Relaxed point defects in Ge5Al2O13 (P2/m)

Each is one defect in a periodic cell, named by the atoms that it adds and removes. Nearby atoms may have rearranged, and its site needn't be the most stable one. Unless it was free, the lattice is the bulk crystal's, which may come from another functional.

One interstitial H atom (Al24Ge60HO156, charge +1), loosely relaxed in r2SCAN+rVV10:
241
Lattice="0 8.638 0 -1.3533 0 9.7739 26.7641 0 -0.1474" pbc="T T T"
O 20.165 1.44 -0.025
O 20.165 4.319 -0.025
O 20.165 7.199 -0.025
O 24.897 0 0.228
O 24.897 2.879 0.228
O 24.898 5.758 0.228
Al 18.211 1.44 0.429
Al 18.21 4.319 0.429
Al 18.21 7.199 0.428
Ge 23.686 1.439 0.451
Ge 23.686 4.319 0.451
Ge 23.686 7.198 0.451
O 8.72 0.025 0.594
O 11.873 0.004 0.595
O 22.485 0 0.62
O 8.722 2.856 0.592
O 11.873 2.877 0.595
O 22.485 2.879 0.62
O 8.755 5.76 0.565
O 11.903 5.76 0.583
O 22.485 5.758 0.62
O 16.435 1.441 0.983
O 16.435 4.319 0.982
O 16.435 7.199 0.982
Ge 15.247 0.002 1.149
Ge 15.247 2.879 1.149
Ge 15.247 5.759 1.148
Al 20.719 0 1.171
O 0.25 1.439 1.18
Al 20.719 2.879 1.171
O 0.252 4.319 1.179
Al 20.719 5.759 1.171
O 0.252 7.198 1.179
O 3.455 1.44 1.273
O 3.417 4.32 1.275
O 3.417 7.198 1.275
O 14.026 1.441 1.364
O 14.031 4.316 1.362
O 14.031 7.203 1.362
O 18.74 0 1.622
Al 6.238 1.44 1.566
O 18.74 2.879 1.622
Al 6.367 4.323 1.638
O 18.74 5.759 1.622
Al 6.368 7.195 1.638
Ge 12.195 1.441 1.767
Ge 12.206 4.324 1.764
Ge 12.206 7.195 1.764
O 5.502 2.896 2.099
O 5.514 5.759 2.085
O 5.502 8.622 2.099
O 10.292 1.441 2.22
O 10.355 4.348 2.209
O 10.354 7.172 2.208
O 20.906 1.439 2.298
O 24.021 1.439 2.322
Ge 9.202 2.939 2.345
O 20.906 4.319 2.298
O 24.021 4.319 2.322
O 20.906 7.198 2.298
O 24.021 7.198 2.322
Ge 9.201 8.58 2.346
Ge 9.127 5.759 2.361
Ge 3.594 2.886 2.473
Ge 3.61 5.759 2.465
Ge 3.594 8.632 2.473
O 7.884 4.313 2.572
O 7.884 7.205 2.572
O 7.748 1.441 2.662
O 1.762 0.003 2.84
O 1.762 2.876 2.84
O 1.766 5.759 2.842
O 12.411 0.004 2.954
O 15.527 0.001 3.041
Ge 0.549 1.44 3.048
O 12.412 2.877 2.954
O 15.527 2.88 3.041
Ge 0.556 4.321 3.047
O 12.442 5.76 2.954
O 15.527 5.759 3.04
Ge 0.556 7.196 3.046
O 26.136 2.881 3.099
O 26.137 5.759 3.099
O 26.137 8.636 3.099
Al 18.5 0 3.385
Al 18.5 2.88 3.385
Al 18.499 5.759 3.385
Ge 24.281 -0.001 3.509
Ge 24.281 2.879 3.509
Ge 24.281 5.758 3.509
O 3.898 1.44 3.641
H 7.508 1.445 3.628
O 3.891 4.322 3.644
O 3.891 7.196 3.644
O 17.632 1.44 3.824
O 17.632 4.319 3.824
O 17.632 7.199 3.824
O 22.455 0 3.96
O 22.455 2.879 3.96
O 22.455 5.759 3.96
Ge 21.258 1.439 4.099
Ge 21.259 4.319 4.099
Ge 21.259 7.198 4.099
O 9.364 0.006 4.219
Ge 15.762 1.44 4.231
O 9.363 2.874 4.219
Ge 15.76 4.32 4.231
O 9.372 5.76 4.233
Ge 15.76 7.199 4.231
O 20.002 0 4.314
O 20.002 2.879 4.314
O 20.001 5.759 4.313
O 13.902 1.441 4.626
O 13.9 4.32 4.629
O 13.9 7.199 4.629
O 24.559 1.439 4.692
O 24.558 4.319 4.693
O 24.558 7.198 4.693
Ge 12.717 2.882 4.827
Ge 12.704 5.759 4.827
Ge 12.717 8.636 4.827
O 0.868 1.44 4.917
O 0.869 4.319 4.917
O 0.869 7.198 4.917
O 11.504 1.441 5.007
O 11.491 4.315 5.009
O 11.492 7.204 5.009
O 5.417 0.001 5.298
O 5.417 2.879 5.298
O 5.414 5.759 5.3
O 16.028 0 5.404
Ge 9.688 1.44 5.412
O 16.028 2.88 5.405
Ge 9.653 4.324 5.414
O 16.028 5.759 5.404
Ge 9.653 7.195 5.414
Ge 4.148 1.44 5.514
Ge 4.152 4.322 5.513
Ge 4.152 7.196 5.513
O 2.963 -0.001 5.663
O 7.735 1.441 5.688
O 2.963 2.881 5.663
O 2.962 5.759 5.668
O 7.773 4.319 5.799
O 7.773 7.2 5.799
O 21.521 1.439 5.973
O 21.521 4.319 5.973
O 21.521 7.198 5.973
Ge 1.121 -0.001 6.102
Ge 1.121 2.88 6.102
Ge 1.122 5.759 6.104
Al 6.906 2.884 6.248
Al 6.907 5.759 6.243
Al 6.907 8.635 6.248
O -0.721 0 6.516
O -0.721 2.879 6.516
O -0.721 5.759 6.516
O 9.837 0.007 6.597
Ge 24.848 1.439 6.563
O 9.837 2.874 6.597
Ge 24.848 4.319 6.563
O 9.858 5.76 6.607
Ge 24.848 7.198 6.563
O 12.965 0.002 6.692
O 12.966 2.879 6.692
O 12.962 5.76 6.692
O 23.651 0 6.771
O 23.651 2.879 6.771
O 23.651 5.759 6.772
Ge 21.798 0 7.148
O 17.536 1.44 7.068
Ge 21.798 2.879 7.148
O 17.535 4.32 7.069
Ge 21.798 5.759 7.148
O 17.536 7.199 7.069
Ge 16.282 0 7.284
O 1.401 1.44 7.287
O 4.533 1.44 7.311
Ge 16.282 2.88 7.284
O 1.4 4.318 7.29
O 4.535 4.319 7.313
Ge 16.281 5.76 7.284
O 1.4 7.2 7.29
O 4.535 7.199 7.313
O 15.077 1.44 7.415
O 15.075 4.32 7.415
O 15.075 7.199 7.415
O 19.912 0 7.54
O 19.912 2.879 7.54
O 19.912 5.759 7.54
Ge 13.251 1.441 7.876
Ge 13.248 4.32 7.876
Ge 13.248 7.2 7.876
O 6.694 0.01 8.013
Al 19.056 1.44 7.983
O 6.694 2.871 8.013
Al 19.055 4.319 7.983
O 6.68 5.759 8.01
Al 19.055 7.198 7.983
O 11.382 1.441 8.269
O 22.01 1.439 8.338
O 11.381 4.316 8.269
O 22.01 4.319 8.337
O 11.381 7.203 8.269
O 22.01 7.198 8.338
O 25.175 1.439 8.432
Al 4.686 2.884 8.436
O 25.174 4.318 8.432
Al 4.695 5.759 8.447
O 25.175 7.199 8.432
Al 4.686 8.634 8.436
Ge 10.186 0.002 8.499
Ge 10.185 2.88 8.499
Ge 10.182 5.76 8.5
O 8.977 1.44 8.668
O 8.976 4.314 8.676
O 8.976 7.206 8.677
O 2.934 0.001 8.991
O 2.934 2.879 8.991
O 2.935 5.759 8.992
O 13.516 0.002 9.059
O 16.635 0.001 9.081
O 13.517 2.879 9.058
O 16.635 2.88 9.081
O 13.514 5.76 9.059
O 16.634 5.759 9.081
Ge 1.719 1.44 9.154
Al 7.21 1.441 9.197
Ge 1.722 4.32 9.159
Al 7.203 4.32 9.204
Ge 1.722 7.198 9.159
Al 7.203 7.199 9.204
O 0.524 0.002 9.396
O 0.524 2.878 9.395
O 0.522 5.759 9.389
Ge 25.406 0 9.62
O 5.238 1.441 9.628
Ge 25.406 2.879 9.62
O 5.251 4.313 9.645
Ge 25.408 5.759 9.619
O 5.252 7.205 9.644

One interstitial H atom (Al24Ge60HO156, charge -1), loosely relaxed in r2SCAN+rVV10:
241
Lattice="0 8.638 0 -1.3533 0 9.7739 26.7641 0 -0.1474" pbc="T T T"
O 20.168 1.44 -0.034
O 20.183 4.327 -0.041
O 20.183 7.19 -0.041
O 24.911 0.001 0.222
O 24.911 2.877 0.222
O 24.912 5.758 0.221
Al 18.21 1.44 0.436
Ge 23.683 1.439 0.441
Al 18.202 4.321 0.434
Ge 23.694 4.318 0.437
Al 18.202 7.197 0.433
Ge 23.694 7.198 0.437
O 8.757 0 0.553
O 11.87 0.001 0.583
O 8.757 2.879 0.553
O 11.87 2.879 0.583
O 22.5 2.89 0.578
O 8.756 5.759 0.553
O 11.866 5.759 0.581
O 22.501 5.758 0.603
O 22.5 8.626 0.578
O 16.426 1.44 0.999
O 16.416 4.321 0.979
O 16.416 7.198 0.979
O 0.264 1.439 1.176
Ge 15.225 2.881 1.163
Al 20.727 2.883 1.162
O 0.263 4.319 1.176
Ge 15.224 5.759 1.152
Al 20.722 5.758 1.165
O 0.263 7.198 1.176
Ge 15.225 8.637 1.163
Al 20.726 8.634 1.163
O 3.409 1.439 1.278
O 3.408 4.319 1.278
O 3.408 7.198 1.278
O 14.006 1.44 1.359
O 14.005 4.324 1.361
O 14.005 7.194 1.361
Al 6.357 1.439 1.637
O 18.737 2.932 1.58
Al 6.357 4.319 1.636
O 18.748 5.759 1.624
Al 6.357 7.198 1.636
O 18.739 8.586 1.58
Ge 12.165 1.44 1.766
Ge 12.165 4.32 1.765
Ge 12.165 7.198 1.765
O 5.499 0 2.077
O 5.499 2.879 2.077
O 5.499 5.759 2.076
O 10.318 1.44 2.214
O 21.123 1.439 2.229
O 10.318 4.319 2.214
O 10.318 7.199 2.214
O 24.046 1.439 2.309
O 20.953 4.319 2.28
O 24.035 4.319 2.312
O 20.954 7.197 2.28
O 24.035 7.198 2.313
Ge 9.125 0 2.353
Ge 9.125 2.88 2.352
Ge 9.125 5.759 2.352
Ge 3.613 0 2.469
Ge 3.613 2.879 2.469
Ge 3.613 5.758 2.469
O 7.862 1.44 2.563
O 7.862 4.319 2.562
O 7.862 7.199 2.562
O 1.771 0 2.847
O 1.771 2.878 2.847
O 1.771 5.758 2.847
O 12.407 5.759 2.949
O 12.409 -0.001 2.953
Ge 0.558 1.439 3.046
H 19.286 1.439 3.017
O 12.409 2.881 2.953
O 15.466 2.887 3.048
Ge 0.562 4.317 3.045
O 15.547 5.759 3.041
Ge 0.563 7.199 3.045
O 15.466 8.631 3.048
O 26.144 2.88 3.094
O 26.147 5.758 3.092
O 26.144 8.636 3.094
Al 18.521 0.134 3.391
Al 18.521 2.746 3.39
Al 18.48 5.759 3.391
Ge 24.277 0.001 3.503
Ge 24.277 2.877 3.503
Ge 24.289 5.758 3.501
O 3.901 1.439 3.645
O 3.9 4.319 3.645
O 3.9 7.198 3.645
O 17.65 4.266 3.808
O 17.65 7.252 3.807
O 17.452 1.44 3.963
O 22.476 2.88 3.977
O 22.475 5.758 3.963
O 22.476 8.637 3.977
Ge 21.226 1.439 4.064
Ge 21.269 4.323 4.091
Ge 21.269 7.194 4.091
O 9.362 -0.001 4.23
O 9.362 2.881 4.23
Ge 15.777 4.311 4.225
O 9.359 5.759 4.23
Ge 15.776 7.207 4.225
Ge 15.678 1.44 4.264
O 20.012 5.758 4.291
O 20.048 2.94 4.358
O 20.048 8.577 4.359
O 13.858 1.44 4.636
O 13.89 4.328 4.623
O 13.89 7.19 4.623
O 24.583 1.439 4.685
O 24.58 4.32 4.685
O 24.58 7.196 4.685
Ge 12.69 2.891 4.825
Ge 12.708 5.759 4.821
Ge 12.69 8.628 4.825
O 0.869 1.439 4.918
O 0.87 4.319 4.918
O 0.87 7.198 4.918
O 11.484 1.44 5.014
O 11.486 4.324 5.011
O 11.486 7.194 5.011
O 5.412 0 5.311
O 5.412 2.879 5.311
O 5.412 5.759 5.311
Ge 9.652 1.44 5.404
O 15.939 2.904 5.438
Ge 9.649 4.32 5.405
O 16.043 5.759 5.398
Ge 9.649 7.198 5.405
O 15.939 8.614 5.438
Ge 4.155 1.439 5.52
Ge 4.155 4.319 5.52
Ge 4.155 7.198 5.52
O 2.961 0 5.656
O 2.961 2.879 5.656
O 2.962 5.758 5.656
O 7.767 1.44 5.801
O 7.766 4.319 5.801
O 7.766 7.199 5.801
O 21.532 1.439 5.963
O 21.552 4.331 5.975
O 21.552 7.185 5.975
Ge 1.128 -0.001 6.103
Ge 1.128 2.878 6.103
Ge 1.129 5.758 6.103
Al 6.914 0.001 6.245
Al 6.914 2.879 6.245
Al 6.913 5.759 6.245
O -0.711 -0.001 6.516
O -0.711 2.879 6.516
O -0.709 5.758 6.516
O 9.854 -0.001 6.597
Ge 24.853 1.439 6.555
O 9.854 2.881 6.597
Ge 24.856 4.319 6.556
O 9.852 5.759 6.598
Ge 24.856 7.198 6.556
O 12.963 2.883 6.694
O 12.959 5.759 6.694
O 12.963 8.635 6.694
O 23.663 -0.001 6.766
O 23.663 2.879 6.766
O 23.67 5.758 6.771
Ge 21.799 0.001 7.13
O 17.524 1.44 7.057
Ge 21.799 2.878 7.131
O 17.532 4.32 7.064
Ge 21.809 5.758 7.146
O 17.533 7.199 7.064
O 1.406 1.439 7.29
O 4.507 1.44 7.322
Ge 16.265 2.883 7.284
O 1.407 4.318 7.29
O 4.507 4.319 7.322
Ge 16.277 5.76 7.284
O 1.407 7.198 7.29
O 4.507 7.199 7.322
Ge 16.265 8.636 7.284
O 15.064 1.44 7.432
O 15.069 4.332 7.442
O 15.069 7.187 7.442
O 19.913 0.001 7.531
O 19.913 2.878 7.531
O 19.918 5.759 7.525
Ge 13.238 1.44 7.881
Ge 13.239 4.321 7.881
Ge 13.239 7.197 7.88
O 6.666 0 8.006
Al 19.042 1.44 7.972
O 6.666 2.879 8.006
Al 19.054 4.321 7.973
O 6.666 5.759 8.006
Al 19.054 7.196 7.973
O 11.377 1.44 8.269
O 22.027 1.439 8.323
O 11.376 4.319 8.27
O 22.03 4.318 8.328
O 11.376 7.199 8.27
O 22.029 7.198 8.328
O 25.185 1.439 8.426
O 25.185 4.318 8.427
O 25.185 7.198 8.427
Al 4.698 0 8.45
Ge 10.177 0 8.49
Al 4.698 2.879 8.45
Ge 10.177 2.88 8.49
Al 4.698 5.759 8.45
Ge 10.176 5.759 8.49
O 8.971 1.44 8.652
O 8.97 4.319 8.652
O 8.97 7.199 8.652
O 2.934 0 8.999
O 2.934 2.879 8.999
O 2.934 5.758 8.999
O 13.505 0.001 9.064
O 16.634 0.001 9.071
O 13.505 2.88 9.064
O 16.633 2.879 9.071
O 13.495 5.759 9.064
O 16.642 5.759 9.082
Ge 1.727 1.439 9.162
Al 7.209 1.44 9.202
Ge 1.728 4.318 9.161
Al 7.209 4.319 9.203
Ge 1.727 7.198 9.161
Al 7.209 7.199 9.202
O 0.525 -0.001 9.385
O 0.525 2.879 9.385
O 0.526 5.758 9.385
O 5.241 1.44 9.646
O 5.241 4.319 9.646
O 5.241 7.199 9.646
Ge -1.352 0 9.763
Ge -1.352 2.878 9.763
Ge -1.348 5.758 9.761

One interstitial H atom (Al24Ge60HO156, atomic moments summing to 0.7 μB), loosely relaxed in r2SCAN+rVV10:
241
Lattice="0 8.638 0 -1.3533 0 9.7739 26.7641 0 -0.1474" pbc="T T T"
O 20.167 1.44 -0.023
O 20.173 4.326 -0.037
O 20.172 7.192 -0.037
O 24.9 2.88 0.231
O 24.901 5.759 0.231
O 24.901 8.637 0.231
Al 18.186 1.44 0.419
Al 18.186 4.325 0.424
Al 18.186 7.192 0.424
Ge 23.694 1.439 0.451
Ge 23.692 4.32 0.453
Ge 23.692 7.197 0.453
O 8.759 0 0.553
O 11.88 0 0.581
O 8.759 2.879 0.553
O 11.88 2.879 0.581
O 22.488 2.88 0.61
O 8.759 5.759 0.553
O 11.878 5.759 0.581
O 22.487 5.759 0.617
O 22.487 8.637 0.61
O 16.426 1.44 0.99
O 16.42 4.32 0.981
O 16.42 7.197 0.981
Al 20.719 2.905 1.135
Ge 15.219 5.759 1.148
Al 20.719 8.612 1.135
O 0.252 1.439 1.18
Ge 15.22 2.881 1.153
O 0.253 4.319 1.18
Al 20.714 5.759 1.168
O 0.253 7.198 1.18
Ge 15.22 8.637 1.153
O 3.404 1.44 1.278
O 3.404 4.319 1.278
O 3.404 7.198 1.278
O 14.014 1.44 1.365
O 14.012 4.321 1.366
O 14.012 7.196 1.366
Al 6.36 1.44 1.636
O 18.733 2.91 1.599
Al 6.36 4.319 1.636
O 18.742 5.759 1.62
Al 6.36 7.198 1.636
O 18.733 8.607 1.599
Ge 12.162 1.44 1.765
Ge 12.162 4.319 1.764
Ge 12.162 7.198 1.764
O 5.499 0 2.074
O 5.499 2.879 2.074
O 5.499 5.759 2.074
O 10.322 1.44 2.214
O 10.322 4.319 2.213
O 10.322 7.199 2.213
O 20.973 1.439 2.28
O 24.015 1.44 2.323
O 20.923 4.316 2.287
O 24.017 4.318 2.324
O 20.923 7.201 2.287
O 24.017 7.199 2.324
Ge 9.125 0 2.352
Ge 9.125 2.879 2.352
Ge 9.125 5.759 2.352
Ge 3.617 0 2.468
Ge 3.616 2.879 2.468
Ge 3.616 5.759 2.469
O 7.865 1.44 2.564
O 7.865 4.319 2.564
O 7.865 7.198 2.564
O 1.767 0 2.848
H 19.557 1.44 2.753
O 1.767 2.879 2.848
O 1.767 5.759 2.848
O 12.42 5.759 2.95
O 12.421 0 2.951
Ge 0.566 1.439 3.049
O 12.421 2.88 2.951
O 15.514 2.882 3.042
Ge 0.565 4.319 3.049
O 15.547 5.759 3.038
Ge 0.565 7.198 3.049
O 15.514 8.635 3.042
O 26.139 0 3.094
O 26.139 2.879 3.094
O 26.138 5.759 3.094
Al 18.497 0.051 3.39
Al 18.497 2.828 3.39
Al 18.48 5.759 3.385
Ge 24.292 0 3.509
Ge 24.292 2.879 3.509
Ge 24.289 5.758 3.509
O 3.897 1.44 3.644
O 3.898 4.319 3.644
O 3.898 7.198 3.644
O 17.642 4.296 3.824
O 17.642 7.221 3.824
O 17.559 1.44 3.892
O 22.465 0 3.967
O 22.465 2.878 3.967
O 22.459 5.758 3.963
Ge 21.282 1.439 4.141
Ge 21.261 4.321 4.094
Ge 21.261 7.196 4.094
O 9.37 0 4.229
Ge 15.719 1.44 4.243
O 9.371 2.88 4.229
Ge 15.755 4.317 4.228
O 9.37 5.759 4.23
Ge 15.755 7.201 4.228
O 20.023 2.89 4.33
O 20.003 5.758 4.296
O 20.023 8.627 4.33
O 13.887 1.44 4.63
O 13.899 4.323 4.625
O 13.899 7.195 4.625
O 24.561 1.44 4.693
O 24.561 4.319 4.693
O 24.561 7.198 4.693
Ge 12.695 2.884 4.821
Ge 12.702 5.759 4.819
Ge 12.695 8.634 4.821
O 0.859 1.44 4.92
O 0.859 4.319 4.92
O 0.859 7.198 4.92
O 11.495 1.44 5.012
O 11.496 4.321 5.011
O 11.496 7.197 5.011
O 5.412 0 5.31
O 5.412 2.879 5.309
O 5.412 5.759 5.309
Ge 9.652 1.44 5.404
O 15.997 2.888 5.416
Ge 9.651 4.319 5.404
O 16.038 5.759 5.4
Ge 9.651 7.198 5.404
O 15.997 8.629 5.416
Ge 4.156 1.44 5.52
Ge 4.156 4.319 5.52
Ge 4.156 7.198 5.52
O 2.959 0 5.656
O 2.959 2.879 5.656
O 2.959 5.759 5.655
O 7.772 1.44 5.802
O 7.771 4.319 5.802
O 7.771 7.198 5.802
O 21.523 1.44 5.992
O 21.523 4.319 5.976
O 21.523 7.198 5.976
Ge 1.129 0 6.105
Ge 1.129 2.879 6.105
Ge 1.129 5.759 6.105
Al 6.914 0 6.243
Al 6.914 2.879 6.243
Al 6.913 5.759 6.243
O -0.721 0 6.518
O -0.721 2.879 6.518
O -0.72 5.759 6.518
O 9.864 0 6.596
Ge 24.853 1.44 6.566
O 9.864 2.88 6.596
Ge 24.854 4.319 6.564
O 9.863 5.759 6.596
Ge 24.854 7.198 6.564
O 12.974 2.88 6.689
O 12.972 5.759 6.689
O 12.974 8.637 6.689
O 23.65 -0.001 6.768
O 23.65 2.88 6.768
O 23.652 5.759 6.767
O 17.531 1.44 7.063
O 17.533 4.319 7.063
Ge 21.801 5.759 7.145
O 17.533 7.198 7.063
Ge 21.802 2.884 7.159
Ge 21.802 8.634 7.159
O 1.398 1.439 7.291
O 4.508 1.44 7.322
Ge 16.268 2.881 7.278
O 1.398 4.319 7.291
O 4.508 4.319 7.322
Ge 16.271 5.759 7.277
O 1.398 7.198 7.291
O 4.508 7.199 7.322
Ge 16.268 8.636 7.278
O 15.074 1.44 7.427
O 15.074 4.324 7.428
O 15.074 7.194 7.429
O 19.913 0.001 7.546
O 19.913 2.878 7.547
O 19.913 5.759 7.531
Ge 13.235 1.44 7.876
Ge 13.235 4.32 7.876
Ge 13.235 7.198 7.876
O 6.669 0 8.006
Al 19.044 1.44 7.979
O 6.669 2.879 8.006
Al 19.049 4.321 7.97
O 6.669 5.759 8.006
Al 19.049 7.196 7.97
O 11.383 1.44 8.27
O 22.017 1.439 8.342
O 11.383 4.319 8.271
O 22.013 4.323 8.34
O 11.383 7.199 8.271
O 22.013 7.195 8.34
O 25.166 1.44 8.434
O 25.167 4.319 8.433
O 25.167 7.198 8.433
Al 4.699 0 8.45
Ge 10.177 0 8.488
Al 4.699 2.879 8.45
Ge 10.177 2.879 8.488
Al 4.699 5.759 8.45
Ge 10.177 5.759 8.488
O 8.976 1.44 8.653
O 8.976 4.319 8.653
O 8.976 7.199 8.653
O 2.93 0 8.997
O 2.93 2.879 8.997
O 2.93 5.759 8.997
O 13.517 0 9.058
O 13.517 2.879 9.059
O 16.64 2.881 9.073
O 13.512 5.759 9.058
O 16.639 5.759 9.075
O 16.64 8.637 9.073
Ge 1.728 1.44 9.163
Al 7.209 1.44 9.201
Ge 1.728 4.319 9.163
Al 7.209 4.319 9.201
Ge 1.728 7.198 9.163
Al 7.209 7.198 9.201
O 0.519 0 9.384
O 0.519 2.879 9.384
O 0.519 5.759 9.384
O 5.242 1.44 9.645
O 5.242 4.319 9.645
O 5.242 7.198 9.645
Ge -1.348 -0.001 9.767
Ge -1.348 2.88 9.767
Ge -1.348 5.759 9.767
